Relaxed structures: Fm-3m NaCl(100) on Fm-3m LiH(100)

5 cells of NaCl(100) on 10 of LiH(100), with [031] along [01-2]; the film is strained by +1.7% and +1.7% in the plane and −0.4% along its normal. The learned potential PET-MAD placed the film on the substrate, for up to three pairs of terminations. DFT then relaxed up to 6 Å on each side of the interface, with the rest of the substrate held and the rest of the film rigid, and the same atoms of each slab alone.

The interface (35 Cl, 90 H, 90 Li and 35 Na atoms), relaxed in r2SCAN+rVV10:
250
Lattice="2.822 8.4661 0 -8.4661 2.822 0 0 0 50.4" pbc="T T F"
H -4.233 1.412 7.569
H -1.411 1.412 7.569
Li -5.645 2.821 7.632
Li -2.823 2.821 7.632
Li -0.001 2.821 7.632
H -7.055 4.234 7.569
H -4.233 4.234 7.569
H -1.411 4.234 7.569
H 1.411 4.234 7.569
Li -5.645 5.643 7.632
Li -2.823 5.643 7.632
Li -0.001 5.643 7.632
H -4.233 7.056 7.569
H -1.411 7.056 7.569
H 1.412 7.056 7.569
Li -5.645 8.465 7.632
Li -2.823 8.465 7.632
Li -0.001 8.465 7.632
Li 2.821 8.465 7.632
H -4.233 9.878 7.569
H 0.001 0.001 9.555
Li -4.235 1.412 9.552
Li -1.413 1.412 9.552
H -5.643 2.823 9.555
H -2.821 2.823 9.555
H 0.001 2.823 9.555
Li -7.057 4.234 9.552
Li -4.235 4.234 9.552
Li -1.413 4.234 9.552
Li 1.409 4.234 9.552
H -5.643 5.645 9.555
H -2.821 5.645 9.555
H 0.001 5.645 9.555
Li -4.235 7.056 9.552
Li -1.413 7.056 9.552
Li 1.409 7.056 9.552
H -5.643 8.467 9.555
H -2.821 8.467 9.555
H 0.001 8.467 9.555
Li -4.235 9.878 9.552
Li 0 0 11.534
H -4.233 1.411 11.534
H -1.411 1.411 11.534
Li -5.644 2.822 11.534
Li -2.822 2.822 11.534
Li 0 2.822 11.534
H -7.055 4.233 11.534
H -4.233 4.233 11.534
H -1.411 4.233 11.534
H 1.411 4.233 11.534
Li -5.644 5.644 11.534
Li -2.822 5.644 11.534
Li 0 5.644 11.534
H -4.233 7.055 11.534
H -1.411 7.055 11.534
H 1.411 7.055 11.534
Li -5.644 8.466 11.534
Li -2.822 8.466 11.534
Li 0 8.466 11.534
H -4.233 9.877 11.534
H 0 0 13.529
Li -4.233 1.411 13.529
Li -1.411 1.411 13.529
H -5.644 2.822 13.529
H -2.822 2.822 13.529
H 0 2.822 13.529
Li -7.055 4.233 13.529
Li -4.233 4.233 13.529
Li -1.411 4.233 13.529
Li 1.411 4.233 13.529
H -5.644 5.644 13.529
H -2.822 5.644 13.529
H 0 5.644 13.529
Li -4.233 7.055 13.529
Li -1.411 7.055 13.529
Li 1.411 7.055 13.529
H -5.644 8.466 13.529
H -2.822 8.466 13.529
H 0 8.466 13.529
Li -4.233 9.877 13.529
Li 0 0 15.525
H -4.233 1.411 15.525
H -1.411 1.411 15.525
Li -5.644 2.822 15.525
Li -2.822 2.822 15.525
Li 0 2.822 15.525
H -7.055 4.233 15.525
H -4.233 4.233 15.525
H -1.411 4.233 15.525
H 1.411 4.233 15.525
Li -5.644 5.644 15.525
Li -2.822 5.644 15.525
Li 0 5.644 15.525
H -4.233 7.055 15.525
H -1.411 7.055 15.525
H 1.411 7.055 15.525
Li -5.644 8.466 15.525
Li -2.822 8.466 15.525
Li 0 8.466 15.525
H -4.233 9.877 15.525
H 0 0 17.52
Li -4.233 1.411 17.52
Li -1.411 1.411 17.52
H -5.644 2.822 17.52
H -2.822 2.822 17.52
H 0 2.822 17.52
Li -7.055 4.233 17.52
Li -4.233 4.233 17.52
Li -1.411 4.233 17.52
Li 1.411 4.233 17.52
H -5.644 5.644 17.52
H -2.822 5.644 17.52
H 0 5.644 17.52
Li -4.233 7.055 17.52
Li -1.411 7.055 17.52
Li 1.411 7.055 17.52
H -5.644 8.466 17.52
H -2.822 8.466 17.52
H 0 8.466 17.52
Li -4.233 9.877 17.52
H -1.425 1.409 19.503
Li -5.635 2.805 19.492
Li -2.822 2.821 19.505
Li -0.01 2.836 19.49
H -7.055 4.231 19.473
H -4.22 4.232 19.502
H -1.412 4.246 19.518
H 1.412 4.246 19.501
Li -5.628 5.652 19.49
Li -2.807 5.651 19.514
Li -0.006 5.659 19.514
H -4.218 7.056 19.519
H -1.41 7.056 19.536
H 1.399 7.054 19.52
Li -5.642 8.467 19.505
Li -2.814 8.452 19.515
Li -0.014 8.459 19.515
Li 2.807 8.455 19.492
H -4.232 9.863 19.505
H -1.41 9.863 19.521
H -5.635 2.797 21.432
H -0.009 2.841 21.42
Li -7.055 4.23 21.375
H -5.621 5.652 21.421
H 2.801 8.456 21.431
Li -1.436 1.407 21.47
H -2.823 2.818 21.499
Li -4.209 4.232 21.466
Li -1.4 4.265 21.521
Li 1.411 4.257 21.461
Li -4.199 7.044 21.523
Li 1.381 7.066 21.528
H -5.641 8.466 21.498
Li -1.421 9.844 21.53
Li -4.229 9.851 21.474
H -2.801 5.649 21.567
H -0.003 5.665 21.566
Li -1.409 7.056 21.6
H -2.815 8.445 21.577
H -0.019 8.461 21.576
H -7.056 4.237 23.223
Li 0.062 2.78 23.277
Li -8.418 2.884 23.299
Li -5.705 2.874 23.303
Li -5.69 5.584 23.28
H -1.344 1.452 23.427
Li -2.819 2.828 23.412
H -4.296 4.201 23.41
H -7.019 6.987 23.401
Li -5.646 8.457 23.41
H -4.27 9.938 23.434
H -4.284 1.5 23.63
H -1.355 4.152 23.579
H -4.318 6.994 23.602
H 1.497 7.101 23.606
Li -2.881 5.554 23.674
Li 0.087 5.571 23.676
Li -2.907 8.521 23.706
Li 0.07 8.547 23.706
H -1.407 7.043 23.862
Na -4.737 2.464 26.279
Na -0.846 3.047 26.287
Cl -7.023 4.168 26.284
Cl -3.083 4.767 26.294
Cl 0.839 5.295 26.294
Na -5.322 6.459 26.284
Na -1.386 6.995 26.309
Cl -3.607 8.696 26.303
Cl 0.318 9.214 26.303
Na -5.906 10.351 26.281
Na -7.024 4.168 29.029
Cl -4.757 2.479 29.056
Cl -0.827 3.038 29.057
Na -3.08 4.742 29.051
Na 0.867 5.295 29.051
Cl -5.336 6.438 29.056
Cl -1.383 6.991 29.075
Na -3.631 8.69 29.055
Na 0.315 9.24 29.055
Cl -5.895 10.368 29.056
Na -4.768 2.477 31.825
Na -0.817 3.041 31.825
Cl -7.026 4.17 31.825
Cl -3.075 4.734 31.825
Cl 0.876 5.298 31.825
Na -5.332 6.427 31.825
Na -1.382 6.992 31.825
Cl -3.639 8.685 31.825
Cl 0.312 9.249 31.825
Na -5.897 10.378 31.825
Cl -4.768 2.477 34.589
Cl -0.817 3.041 34.589
Na -7.026 4.17 34.589
Na -3.075 4.734 34.589
Na 0.876 5.298 34.589
Cl -5.332 6.427 34.589
Cl -1.382 6.992 34.589
Na -3.639 8.685 34.589
Na 0.312 9.249 34.589
Cl -5.897 10.378 34.589
Na -4.768 2.477 37.352
Na -0.817 3.041 37.352
Cl -7.026 4.17 37.352
Cl -3.075 4.734 37.352
Cl 0.876 5.298 37.352
Na -5.332 6.427 37.352
Na -1.382 6.992 37.352
Cl -3.639 8.685 37.352
Cl 0.312 9.249 37.352
Na -5.897 10.378 37.352
Cl -4.767 2.474 40.105
Cl -0.816 3.039 40.105
Na -7.014 4.174 40.135
Na -3.063 4.739 40.135
Na 0.888 5.303 40.135
Cl -5.331 6.425 40.105
Cl -1.381 6.99 40.105
Na -3.627 8.689 40.135
Na 0.324 9.254 40.135
Cl -5.896 10.376 40.105
Na -4.764 2.474 42.829
Na -0.813 3.039 42.829
Na -5.328 6.425 42.829
Na -1.377 6.99 42.829
Na -5.893 10.376 42.829
Cl -7.023 4.166 42.931
Cl -3.072 4.73 42.931
Cl 0.879 5.295 42.931
Cl -3.636 8.681 42.931
Cl 0.314 9.246 42.931

The strained slab of Fm-3m NaCl(100) alone (35 Cl and 35 Na atoms), relaxed in r2SCAN+rVV10:
70
Lattice="2.822 8.4661 0 -8.4661 2.822 0 0 0 30.24" pbc="T T F"
Cl -7.021 4.157 6.778
Cl -3.071 4.725 6.779
Cl 0.881 5.287 6.782
Cl -3.633 8.674 6.779
Cl 0.317 9.24 6.78
Na -4.765 2.466 6.881
Na -0.811 3.028 6.884
Na -5.324 6.412 6.882
Na -1.377 6.983 6.881
Na -5.886 10.365 6.881
Cl -4.765 2.468 9.602
Cl -0.813 3.032 9.602
Na -7.018 4.162 9.566
Na -3.067 4.728 9.568
Na 0.881 5.288 9.57
Cl -5.33 6.416 9.602
Cl -1.381 6.983 9.603
Na -3.643 8.676 9.566
Na 0.315 9.239 9.566
Cl -5.892 10.368 9.601
Na -4.767 2.471 12.356
Na -0.816 3.036 12.356
Cl -7.024 4.165 12.356
Cl -3.073 4.729 12.356
Cl 0.877 5.293 12.356
Na -5.331 6.422 12.356
Na -1.38 6.987 12.356
Cl -3.638 8.68 12.356
Cl 0.313 9.244 12.356
Na -5.895 10.373 12.356
Cl -4.767 2.471 15.12
Cl -0.816 3.036 15.12
Na -7.024 4.165 15.12
Na -3.073 4.729 15.12
Na 0.877 5.293 15.12
Cl -5.331 6.422 15.12
Cl -1.38 6.987 15.12
Na -3.638 8.68 15.12
Na 0.313 9.244 15.12
Cl -5.895 10.373 15.12
Na -4.767 2.471 17.884
Na -0.816 3.036 17.884
Cl -7.024 4.165 17.884
Cl -3.073 4.729 17.884
Cl 0.877 5.293 17.884
Na -5.331 6.422 17.884
Na -1.38 6.987 17.884
Cl -3.638 8.68 17.884
Cl 0.313 9.244 17.884
Na -5.895 10.373 17.884
Cl -4.766 2.469 20.636
Cl -0.815 3.034 20.636
Cl -5.33 6.42 20.636
Cl -1.379 6.985 20.636
Cl -5.894 10.371 20.636
Na -7.012 4.169 20.666
Na -3.061 4.734 20.666
Na 0.89 5.298 20.666
Na -3.626 8.684 20.666
Na 0.325 9.249 20.666
Na -4.763 2.469 23.36
Na -0.812 3.034 23.36
Na -5.327 6.42 23.36
Na -1.376 6.985 23.36
Na -5.891 10.371 23.36
Cl -7.022 4.161 23.462
Cl -3.071 4.725 23.462
Cl 0.88 5.29 23.462
Cl -3.635 8.676 23.462
Cl 0.316 9.241 23.462
